Relaxed structures: Pnma BaBr2(101) on I41/amd CaCrO4(110)

2 cells of BaBr2(101) on 4 of CaCrO4(110), with [010] along [1-10]; the film is strained by +3.3% and −3.0% in the plane and +0.0% along its normal. The learned potential PET-MAD placed the film on the substrate, for up to three pairs of terminations. DFT then relaxed up to 6 Å on each side of the interface, with the rest of the substrate held and the rest of the film rigid, and the same atoms of each slab alone.

The interface (24 Ba, 48 Br, 32 Ca, 32 Cr and 128 O atoms), relaxed in r2SCAN+rVV10:
264
Lattice="-8.7021 5.3339 0 -6.5388 -10.6678 0 0 0 53.76" pbc="T T F"
O -7.758 -9.353 6.827
O -8.029 -6.659 6.818
O -10.474 -4.019 6.827
O -4.488 -4.019 6.827
O -10.745 -1.325 6.818
O -4.759 -1.325 6.818
O -7.205 1.315 6.827
O -7.476 4.009 6.818
Cr -7.899 -8.004 7.719
Cr -10.615 -2.67 7.719
Cr -4.629 -2.67 7.719
Cr -7.346 2.664 7.719
Ca -12.252 -5.335 7.895
Ca -6.267 -5.335 7.895
Ca -8.983 -0.001 7.895
Ca -2.997 -0.001 7.895
O -9.257 -8.317 8.631
O -6.552 -7.688 8.645
O -11.974 -2.983 8.631
O -5.988 -2.984 8.631
O -9.268 -2.354 8.645
O -3.282 -2.354 8.645
O -8.704 2.35 8.631
O -5.999 2.98 8.645
O -10.573 -5.687 9.424
O -4.588 -5.687 9.424
O -13.932 -4.978 9.415
O -7.947 -4.978 9.415
O -7.304 -0.353 9.424
O -1.318 -0.353 9.424
O -10.663 0.356 9.415
O -4.677 0.356 9.415
Ca -4.905 -8.001 10.294
Cr -9.256 -5.334 10.333
Cr -3.271 -5.334 10.333
Ca -7.621 -2.667 10.294
Ca -1.636 -2.667 10.294
Cr -5.987 0 10.333
Cr -0.001 0 10.333
Ca -4.352 2.667 10.294
O -9.001 -6.664 11.246
O -11.717 -1.331 11.246
O -5.731 -1.331 11.246
O -8.447 4.003 11.246
O -6.788 -9.339 11.251
O -9.504 -4.006 11.251
O -3.518 -4.006 11.251
O -6.235 1.328 11.251
O -11.985 -6.662 11.939
O -5.999 -6.662 11.939
O -12.51 -4.008 11.936
O -6.524 -4.008 11.936
O -8.716 -1.328 11.939
O -2.73 -1.328 11.939
O -9.241 1.326 11.936
O -3.255 1.326 11.936
Ca -7.897 -8.001 12.86
Cr -12.248 -5.334 12.86
Cr -6.262 -5.334 12.86
Ca -10.613 -2.667 12.86
Ca -4.628 -2.667 12.86
Cr -8.979 0 12.86
Cr -2.993 0 12.86
Ca -7.344 2.667 12.86
O -13.565 -5.711 13.786
O -7.579 -5.711 13.786
O -10.931 -4.957 13.786
O -4.945 -4.957 13.786
O -10.296 -0.377 13.786
O -4.31 -0.377 13.786
O -7.662 0.377 13.786
O -1.676 0.377 13.786
O -6.221 -8.378 14.485
O -9.573 -7.624 14.485
O -8.937 -3.044 14.485
O -2.952 -3.044 14.485
O -12.289 -2.29 14.485
O -6.304 -2.29 14.485
O -5.668 2.29 14.485
O -9.02 3.044 14.485
Cr -4.904 -8.001 15.411
Ca -9.255 -5.334 15.411
Ca -3.269 -5.334 15.411
Cr -7.62 -2.667 15.411
Cr -1.635 -2.667 15.411
Ca -5.986 0 15.411
Ca 0 0 15.411
Cr -4.351 2.667 15.411
O -11.152 -6.656 16.337
O -5.166 -6.656 16.337
O -13.344 -4.012 16.337
O -7.359 -4.012 16.337
O -7.882 -1.322 16.337
O -1.897 -1.322 16.337
O -10.075 1.322 16.337
O -4.089 1.322 16.337
O -7.635 -9.345 17.037
O -8.159 -6.656 17.037
O -10.351 -4.012 17.037
O -4.366 -4.012 17.037
O -10.875 -1.322 17.037
O -4.889 -1.322 17.037
O -7.082 1.322 17.037
O -7.606 4.011 17.037
Cr -7.897 -8.001 17.963
Ca -12.248 -5.334 17.963
Ca -6.262 -5.334 17.963
Cr -10.613 -2.667 17.963
Cr -4.628 -2.667 17.963
Ca -8.979 0 17.963
Ca -2.993 0 17.963
Cr -7.344 2.667 17.963
O -9.214 -8.378 18.889
O -6.58 -7.624 18.889
O -11.93 -3.044 18.889
O -5.945 -3.044 18.889
O -9.296 -2.29 18.889
O -3.311 -2.29 18.889
O -8.661 2.29 18.889
O -6.027 3.044 18.889
O -10.572 -5.711 19.589
O -4.586 -5.711 19.589
O -13.924 -4.957 19.589
O -7.938 -4.957 19.589
O -7.303 -0.377 19.589
O -1.317 -0.377 19.589
O -10.655 0.377 19.589
O -4.669 0.377 19.589
Ca -4.904 -8.001 20.515
Cr -9.255 -5.334 20.515
Cr -3.269 -5.334 20.515
Ca -7.62 -2.667 20.515
Ca -1.635 -2.667 20.515
Cr -5.986 0 20.515
Cr 0 0 20.515
Ca -4.351 2.667 20.515
O -6.809 -9.33 21.416
O -8.997 -6.669 21.426
O -9.53 -4.009 21.438
O -3.522 -4.005 21.433
O -11.714 -1.333 21.432
O -5.72 -1.333 21.419
O -6.242 1.325 21.442
O -8.431 4.018 21.453
O -11.976 -6.657 22.112
O -5.976 -6.66 22.121
O -6.51 -4.016 22.051
O -2.755 -1.317 22.095
O -9.221 1.334 22.142
O -12.547 -4.008 22.211
O -8.72 -1.323 22.18
O -3.262 1.352 22.166
Ca -7.911 -7.999 23.038
Cr -6.27 -5.318 23.006
Ca -4.607 -2.652 23.032
Cr -2.993 -0.006 23.048
Cr -12.221 -5.361 23.074
Ca -10.688 -2.641 23.102
Cr -8.988 0.016 23.083
Ca -7.274 2.626 23.128
O -7.604 -5.677 23.883
O -4.979 -4.897 23.942
O -13.477 -5.804 24.036
O -10.89 -4.994 23.955
O -4.287 -0.387 23.974
O -10.325 -0.342 23.978
O -1.673 0.326 23.956
O -7.689 0.394 24.017
O -6.47 -2.168 24.356
O -6.166 -8.501 24.457
O -9.063 -3.001 24.71
O -2.954 -2.92 24.718
O -5.377 2.239 24.675
O -9.036 2.981 24.681
O -9.297 -7.685 24.904
O -12.299 -2.289 24.892
Cr -7.618 -2.643 25.415
Ca -3.343 -5.292 25.513
Ca -8.656 5.28 25.471
Cr -5.081 -7.965 25.579
Ca -9.256 -5.321 25.568
Ca -5.913 0.015 25.607
Cr -10.693 -8.061 25.728
Cr -10.329 2.674 25.657
O -7.199 -4.057 26.116
O -5.586 -6.56 26.247
O -10.968 -6.696 26.55
O -7.756 -1.39 26.468
O -10.212 1.266 26.499
O -13.754 -3.862 26.632
O -1.692 -1.308 26.605
O -3.98 1.285 26.707
Br -4.688 -2.246 27.342
Br -7.246 2.143 27.269
Ba -6.168 -4.91 28.343
Br -12.117 -1.079 28.428
Br -9.155 -3.863 28.46
Ba -9.088 -0.367 28.517
Ba -3.074 -0.063 29.102
Br -7.733 -7.646 29.366
Br -12.275 -4.812 29.621
Br -10.34 2.379 29.811
Br -6.262 -0.17 29.969
Ba -7.106 3.163 30.241
Ba -4.979 -7.965 31.483
Ba -9.435 -5.238 31.459
Br -5.799 -4.391 31.476
Br -9.952 -1.596 31.543
Br -0.126 -0.032 32.028
Br -4.46 2.647 32.003
Br -3.685 -1.047 32.331
Br -8.128 1.507 32.697
Ba -2.567 -3.991 32.948
Ba -6.825 -1.39 33.021
Br -7.555 -7.238 33.341
Br -11.906 -4.571 33.341
Br -4.08 -6.442 34.325
Br -8.431 -3.775 34.325
Ba -2.511 0.981 34.713
Ba -6.862 3.648 34.713
Br -1.34 -1.978 35.185
Br -5.691 0.689 35.185
Br -4.975 -3.005 35.753
Br -9.326 -0.338 35.753
Br -5.92 -9.45 36.087
Br -10.271 -6.783 36.087
Ba -6.68 -5.806 36.163
Ba -11.031 -3.139 36.163
Ba -2.286 -3.519 37.84
Ba -6.637 -0.852 37.84
Br -3.045 0.122 37.917
Br -7.396 2.789 37.917
Br -3.993 -6.32 38.249
Br -8.344 -3.653 38.249
Br -7.624 -7.349 38.817
Br -11.975 -4.682 38.817
Ba -6.451 -10.312 39.29
Ba -10.802 -7.645 39.29
Br -4.886 -2.884 39.679
Br -9.238 -0.217 39.679
Br -1.411 -2.088 40.663
Br -5.762 0.579 40.663
Ba -6.381 -5.313 40.956
Ba -10.732 -2.646 40.956
Br -5.204 -8.278 41.465
Br -9.555 -5.611 41.465
Br -2.296 1.354 42.223
Br -6.647 4.021 42.223
Br -3.239 -5.078 42.389
Br -7.59 -2.411 42.389
Ba -4.025 -1.467 42.688
Ba -8.376 1.2 42.688
Ba -6.142 -9.801 44.114
Ba -10.493 -7.134 44.114
Br -6.953 -6.255 44.085
Br -11.304 -3.588 44.085
Br -1.261 -1.844 44.496
Br -5.612 0.823 44.496
Ba -3.856 -6.081 45.389
Ba -8.207 -3.414 45.389
Br -5.007 -3.078 45.523
Br -9.358 -0.411 45.523
Br -5.324 -8.472 46.824
Br -9.675 -5.805 46.824

The strained slab of Pnma BaBr2(101) alone (24 Ba and 48 Br atoms), relaxed in r2SCAN+rVV10:
72
Lattice="-8.7021 5.3339 0 -6.5388 -10.6678 0 0 0 33.6" pbc="T T F"
Br -3.632 -0.81 6.998
Br -7.994 1.86 6.995
Br -3.937 -6.186 8.314
Br -8.286 -3.519 8.315
Ba -5.094 -3.195 8.409
Ba -9.447 -0.53 8.407
Br -7.694 -7.431 9.321
Br -12.045 -4.765 9.32
Br -1.989 -3.012 9.719
Br -6.342 -0.344 9.719
Ba -2.819 0.528 9.686
Ba -7.172 3.193 9.684
Ba -4.927 -7.802 11.118
Ba -9.279 -5.135 11.118
Br -5.719 -4.213 11.411
Br -10.071 -1.546 11.409
Br -0.125 0.036 11.58
Br -4.477 2.703 11.58
Br -3.752 -1.001 12.335
Br -8.103 1.666 12.335
Ba -2.573 -3.96 12.835
Ba -6.924 -1.293 12.834
Br -7.542 -7.19 13.141
Br -11.893 -4.523 13.141
Br -4.066 -6.394 14.125
Br -8.417 -3.727 14.125
Ba -2.497 1.029 14.513
Ba -6.848 3.696 14.513
Br -1.326 -1.93 14.985
Br -5.678 0.737 14.985
Br -4.961 -2.956 15.553
Br -9.312 -0.289 15.553
Br -5.906 -9.402 15.886
Br -10.257 -6.735 15.886
Ba -6.667 -5.758 15.963
Ba -11.018 -3.091 15.963
Ba -2.272 -3.471 17.64
Ba -6.624 -0.804 17.64
Br -3.031 0.17 17.717
Br -7.382 2.837 17.717
Br -3.979 -6.272 18.049
Br -8.33 -3.605 18.049
Br -7.61 -7.301 18.617
Br -11.961 -4.634 18.617
Ba -6.437 -10.264 19.09
Ba -10.788 -7.597 19.09
Br -4.873 -2.835 19.479
Br -9.224 -0.169 19.479
Br -1.397 -2.04 20.463
Br -5.748 0.627 20.463
Ba -6.368 -5.265 20.756
Ba -10.719 -2.598 20.756
Br -5.191 -8.23 21.265
Br -9.542 -5.563 21.265
Br -8.821 -9.266 22.023
Br -13.172 -6.598 22.023
Br -3.225 -5.029 22.189
Br -7.576 -2.362 22.189
Ba -4.011 -1.418 22.488
Ba -8.362 1.249 22.488
Ba -6.128 -9.753 23.914
Ba -10.479 -7.086 23.914
Br -6.94 -6.207 23.885
Br -11.291 -3.54 23.885
Br -1.248 -1.796 24.296
Br -5.599 0.871 24.296
Ba -3.843 -6.033 25.189
Ba -8.194 -3.366 25.189
Br -4.994 -3.03 25.323
Br -9.345 -0.363 25.323
Br -5.31 -8.424 26.624
Br -9.661 -5.757 26.624

The interface (24 Ba, 48 Br, 32 Ca, 32 Cr and 128 O atoms), relaxed in r2SCAN+rVV10:
264
Lattice="-8.7021 5.3339 0 -6.5388 -10.6678 0 0 0 56" pbc="T T F"
O -7.758 -9.353 7.206
O -8.029 -6.659 7.196
O -10.474 -4.019 7.206
O -4.488 -4.019 7.206
O -10.745 -1.325 7.196
O -4.759 -1.325 7.196
O -7.205 1.315 7.206
O -7.476 4.009 7.196
Cr -7.899 -8.004 8.097
Cr -10.615 -2.67 8.097
Cr -4.629 -2.67 8.097
Cr -7.346 2.664 8.097
Ca -12.252 -5.335 8.273
Ca -6.267 -5.335 8.273
Ca -8.983 -0.001 8.273
Ca -2.997 -0.001 8.273
O -9.257 -8.317 9.009
O -6.552 -7.688 9.023
O -11.974 -2.983 9.009
O -5.988 -2.984 9.009
O -9.268 -2.354 9.023
O -3.282 -2.354 9.023
O -8.704 2.35 9.009
O -5.999 2.98 9.023
O -10.573 -5.687 9.802
O -4.588 -5.687 9.802
O -13.932 -4.978 9.793
O -7.947 -4.978 9.793
O -7.304 -0.353 9.802
O -1.318 -0.353 9.802
O -10.663 0.356 9.793
O -4.677 0.356 9.793
Ca -4.905 -8.001 10.672
Cr -9.256 -5.334 10.711
Cr -3.271 -5.334 10.711
Ca -7.621 -2.667 10.672
Ca -1.636 -2.667 10.672
Cr -5.987 0 10.711
Cr -0.001 0 10.711
Ca -4.352 2.667 10.672
O -6.788 -9.339 11.629
O -9.001 -6.664 11.624
O -9.504 -4.006 11.629
O -3.518 -4.006 11.629
O -11.717 -1.331 11.624
O -5.731 -1.331 11.624
O -6.235 1.328 11.629
O -8.447 4.003 11.624
O -11.985 -6.662 12.317
O -5.999 -6.662 12.317
O -12.51 -4.008 12.314
O -6.524 -4.008 12.314
O -8.716 -1.328 12.317
O -2.73 -1.328 12.317
O -9.241 1.326 12.314
O -3.255 1.326 12.314
Ca -7.897 -8.001 13.238
Cr -12.248 -5.334 13.238
Cr -6.262 -5.334 13.238
Ca -10.613 -2.667 13.238
Ca -4.628 -2.667 13.238
Cr -8.979 0 13.238
Cr -2.993 0 13.238
Ca -7.344 2.667 13.238
O -13.565 -5.711 14.164
O -7.579 -5.711 14.164
O -10.931 -4.957 14.164
O -4.945 -4.957 14.164
O -10.296 -0.377 14.164
O -4.31 -0.377 14.164
O -7.662 0.377 14.164
O -1.676 0.377 14.164
O -6.221 -8.378 14.864
O -9.573 -7.624 14.864
O -8.937 -3.044 14.864
O -2.952 -3.044 14.864
O -12.289 -2.29 14.864
O -6.304 -2.29 14.864
O -5.668 2.29 14.864
O -9.02 3.044 14.864
Cr -4.904 -8.001 15.789
Ca -9.255 -5.334 15.789
Ca -3.269 -5.334 15.789
Cr -7.62 -2.667 15.789
Cr -1.635 -2.667 15.789
Ca -5.986 0 15.789
Ca 0 0 15.789
Cr -4.351 2.667 15.789
O -11.152 -6.656 16.715
O -5.166 -6.656 16.715
O -13.344 -4.012 16.715
O -7.359 -4.012 16.715
O -7.882 -1.322 16.715
O -1.897 -1.322 16.715
O -10.075 1.322 16.715
O -4.089 1.322 16.715
O -7.635 -9.345 17.415
O -8.159 -6.656 17.415
O -10.351 -4.012 17.415
O -4.366 -4.012 17.415
O -10.875 -1.322 17.415
O -4.889 -1.322 17.415
O -7.082 1.322 17.415
O -7.606 4.011 17.415
Cr -7.897 -8.001 18.341
Ca -12.248 -5.334 18.341
Ca -6.262 -5.334 18.341
Cr -10.613 -2.667 18.341
Cr -4.628 -2.667 18.341
Ca -8.979 0 18.341
Ca -2.993 0 18.341
Cr -7.344 2.667 18.341
O -9.214 -8.378 19.267
O -6.58 -7.624 19.267
O -11.93 -3.044 19.267
O -5.945 -3.044 19.267
O -9.296 -2.29 19.267
O -3.311 -2.29 19.267
O -8.661 2.29 19.267
O -6.027 3.044 19.267
O -10.572 -5.711 19.967
O -4.586 -5.711 19.967
O -13.924 -4.957 19.967
O -7.938 -4.957 19.967
O -7.303 -0.377 19.967
O -1.317 -0.377 19.967
O -10.655 0.377 19.967
O -4.669 0.377 19.967
Ca -4.904 -8.001 20.893
Cr -9.255 -5.334 20.893
Cr -3.269 -5.334 20.893
Ca -7.62 -2.667 20.893
Ca -1.635 -2.667 20.893
Cr -5.986 0 20.893
Cr 0 0 20.893
Ca -4.351 2.667 20.893
O -6.812 -9.337 21.805
O -8.999 -6.662 21.816
O -9.518 -4.003 21.809
O -3.525 -4 21.804
O -11.719 -1.328 21.815
O -5.728 -1.323 21.821
O -6.247 1.334 21.805
O -8.441 4.009 21.823
O -2.821 -1.273 22.431
O -11.961 -6.684 22.496
O -6.048 -6.671 22.51
O -12.481 -4.026 22.463
O -6.519 -4.011 22.491
O -8.718 -1.324 22.496
O -9.201 1.339 22.523
O -3.34 1.381 22.588
Cr -12.208 -5.339 23.393
Cr -6.277 -5.333 23.424
Ca -4.608 -2.693 23.449
Ca -10.641 -2.64 23.441
Cr -8.944 0.001 23.429
Cr -3.039 0.005 23.424
Ca -7.283 2.66 23.449
Ca -7.932 -7.993 23.467
O -13.504 -5.706 24.317
O -10.886 -4.965 24.295
O -4.943 -4.984 24.303
O -10.252 -0.358 24.343
O -7.61 0.343 24.336
O -1.68 0.332 24.266
O -7.59 -5.666 24.365
O -4.296 -0.406 24.41
O -2.76 -3.03 24.86
O -6.313 -8.417 25.024
O -6.348 -2.463 25.021
O -12.347 -2.367 25.011
O -9.001 -2.908 25.104
O -8.819 2.986 25.135
O -5.599 2.331 25.18
O -9.471 -7.69 25.306
Ca -15.225 -5.328 25.803
Ca -9.29 -5.257 25.896
Ca -11.989 -0.108 25.904
Ca -5.953 0.094 25.936
Cr -10.258 2.68 25.915
Cr -4.974 -8.05 25.955
Cr -7.646 -2.633 25.994
Cr -10.865 -7.93 26.166
O -1.802 -1.261 26.704
O -5.21 -6.718 26.826
O -11.073 -6.518 26.924
O -13.529 -4.059 26.865
O -7.604 -1.266 26.928
O -10.148 1.396 26.935
O -7.601 -3.921 27.011
O -4.235 1.49 27.244
Br -4.561 -3.346 27.618
Br -10.709 -1.892 27.953
Br -7.283 1.314 29.095
Ba -7.019 -2.241 29.355
Ba -10.821 0.879 29.449
Br -2.615 -1.161 29.788
Br -7.283 -8.516 30.037
Br -11.798 -5.85 30.134
Ba -4.046 1.703 30.126
Ba -8.374 4.372 30.925
Br -5.049 -4.383 31.144
Br -9.421 -1.659 31.36
Br -5.698 -0.669 32.017
Br -9.961 1.902 32.341
Ba -6.436 -6.79 32.697
Ba -10.754 -4.186 32.737
Br -9.6 -7.187 32.869
Br -13.879 -4.315 33.121
Br -6.651 2.687 33.702
Br -2.235 -0.091 33.76
Br -7.619 -3.878 33.961
Ba -4.026 -2.836 33.965
Br -12.018 -1.172 33.993
Ba -8.263 -0.189 34.074
Ba -3.982 2.051 35.725
Ba -8.333 4.718 35.725
Br -6.929 -7.643 35.803
Br -11.28 -4.976 35.803
Br -5.689 -0.75 36.135
Br -10.04 1.917 36.135
Br -4.969 -4.446 36.702
Br -9.32 -1.779 36.702
Ba -8.147 -4.742 37.175
Ba -12.498 -2.075 37.175
Br -2.232 0.02 37.565
Br -6.583 2.686 37.565
Br -9.646 -7.186 38.548
Br -13.997 -4.519 38.548
Ba -3.726 -2.43 38.936
Ba -8.077 0.237 38.936
Br -6.906 -2.721 39.408
Br -11.257 -0.055 39.408
Br -6.19 -6.415 39.977
Br -10.541 -3.748 39.977
Br -4.947 0.474 40.31
Br -9.298 3.141 40.31
Ba -7.895 -9.217 40.387
Ba -12.246 -6.55 40.387
Ba -7.852 -4.263 42.063
Br -4.27 -3.306 42.113
Ba -12.203 -1.596 42.063
Br -8.621 -0.639 42.113
Br -9.587 -7.097 42.415
Br -13.938 -4.43 42.415
Br -2.334 -0.148 43.02
Br -6.685 2.519 43.02
Ba -5.491 -0.414 43.405
Ba -9.842 2.253 43.405
Br -6.128 -6.333 43.899
Br -10.479 -3.666 43.899
Br -6.932 -2.753 44.978
Br -11.283 -0.086 44.978
Ba -7.668 -8.839 45.239
Ba -12.019 -6.172 45.239
Br -4.373 1.416 45.834
Br -8.724 4.083 45.834
Br -8.929 -6.024 46.549
Br -13.28 -3.357 46.549
Ba -5.416 -5.169 46.959
Ba -9.767 -2.502 46.959
Br -7.253 -3.288 48.732
Br -11.604 -0.621 48.732

The strained slab of Pnma BaBr2(101) alone (24 Ba and 48 Br atoms), relaxed in r2SCAN+rVV10:
72
Lattice="-8.7021 5.3339 0 -6.5388 -10.6678 0 0 0 34.56" pbc="T T F"
Br -4.741 -3.79 6.635
Br -9.098 -1.133 6.636
Ba -6.57 -1.89 8.365
Ba -10.915 0.783 8.365
Br -2.889 -1.129 8.788
Br -7.249 1.538 8.786
Br -7.469 -8.553 9.517
Br -11.82 -5.887 9.517
Ba -4.162 1.698 10.111
Ba -8.514 4.364 10.112
Br -5.004 -4.395 10.346
Br -9.356 -1.728 10.347
Br -5.753 -0.814 11.405
Br -10.104 1.853 11.41
Ba -6.392 -6.743 11.956
Ba -10.744 -4.077 11.957
Br -9.541 -7.001 12.354
Br -13.893 -4.335 12.354
Br -2.305 -0.052 12.906
Br -6.653 2.612 12.906
Br -7.605 -3.822 13.228
Ba -4.036 -2.89 13.217
Br -11.957 -1.156 13.228
Ba -8.386 -0.225 13.216
Ba -3.996 2.064 14.973
Ba -8.347 4.731 14.973
Br -6.942 -7.63 15.05
Br -11.293 -4.963 15.05
Br -5.702 -0.737 15.383
Br -10.053 1.93 15.383
Br -4.982 -4.433 15.95
Br -9.333 -1.766 15.95
Ba -8.16 -4.729 16.423
Ba -12.511 -2.062 16.423
Br -2.245 0.032 16.812
Br -6.596 2.699 16.812
Br -9.659 -7.173 17.796
Br -14.01 -4.506 17.796
Ba -3.739 -2.417 18.184
Ba -8.09 0.25 18.184
Br -6.92 -2.709 18.656
Br -11.271 -0.042 18.656
Br -6.203 -6.402 19.224
Br -10.554 -3.735 19.224
Ba -7.909 -9.204 19.634
Ba -12.26 -6.537 19.634
Br -4.96 0.487 19.558
Br -9.311 3.154 19.558
Ba -7.866 -4.25 21.311
Ba -12.217 -1.583 21.311
Br -4.284 -3.294 21.36
Br -8.635 -0.627 21.36
Br -9.601 -7.084 21.662
Br -13.952 -4.417 21.662
Br -2.348 -0.135 22.268
Br -6.699 2.532 22.268
Ba -5.504 -0.401 22.652
Ba -9.855 2.266 22.652
Br -6.141 -6.32 23.147
Br -10.492 -3.653 23.147
Br -6.945 -2.74 24.225
Br -11.297 -0.073 24.225
Ba -7.682 -8.826 24.487
Ba -12.033 -6.159 24.487
Br -4.387 1.429 25.082
Br -8.738 4.096 25.082
Br -8.943 -6.012 25.797
Br -13.294 -3.345 25.797
Ba -5.429 -5.156 26.207
Ba -9.781 -2.489 26.207
Br -7.266 -3.275 27.98
Br -11.617 -0.608 27.98
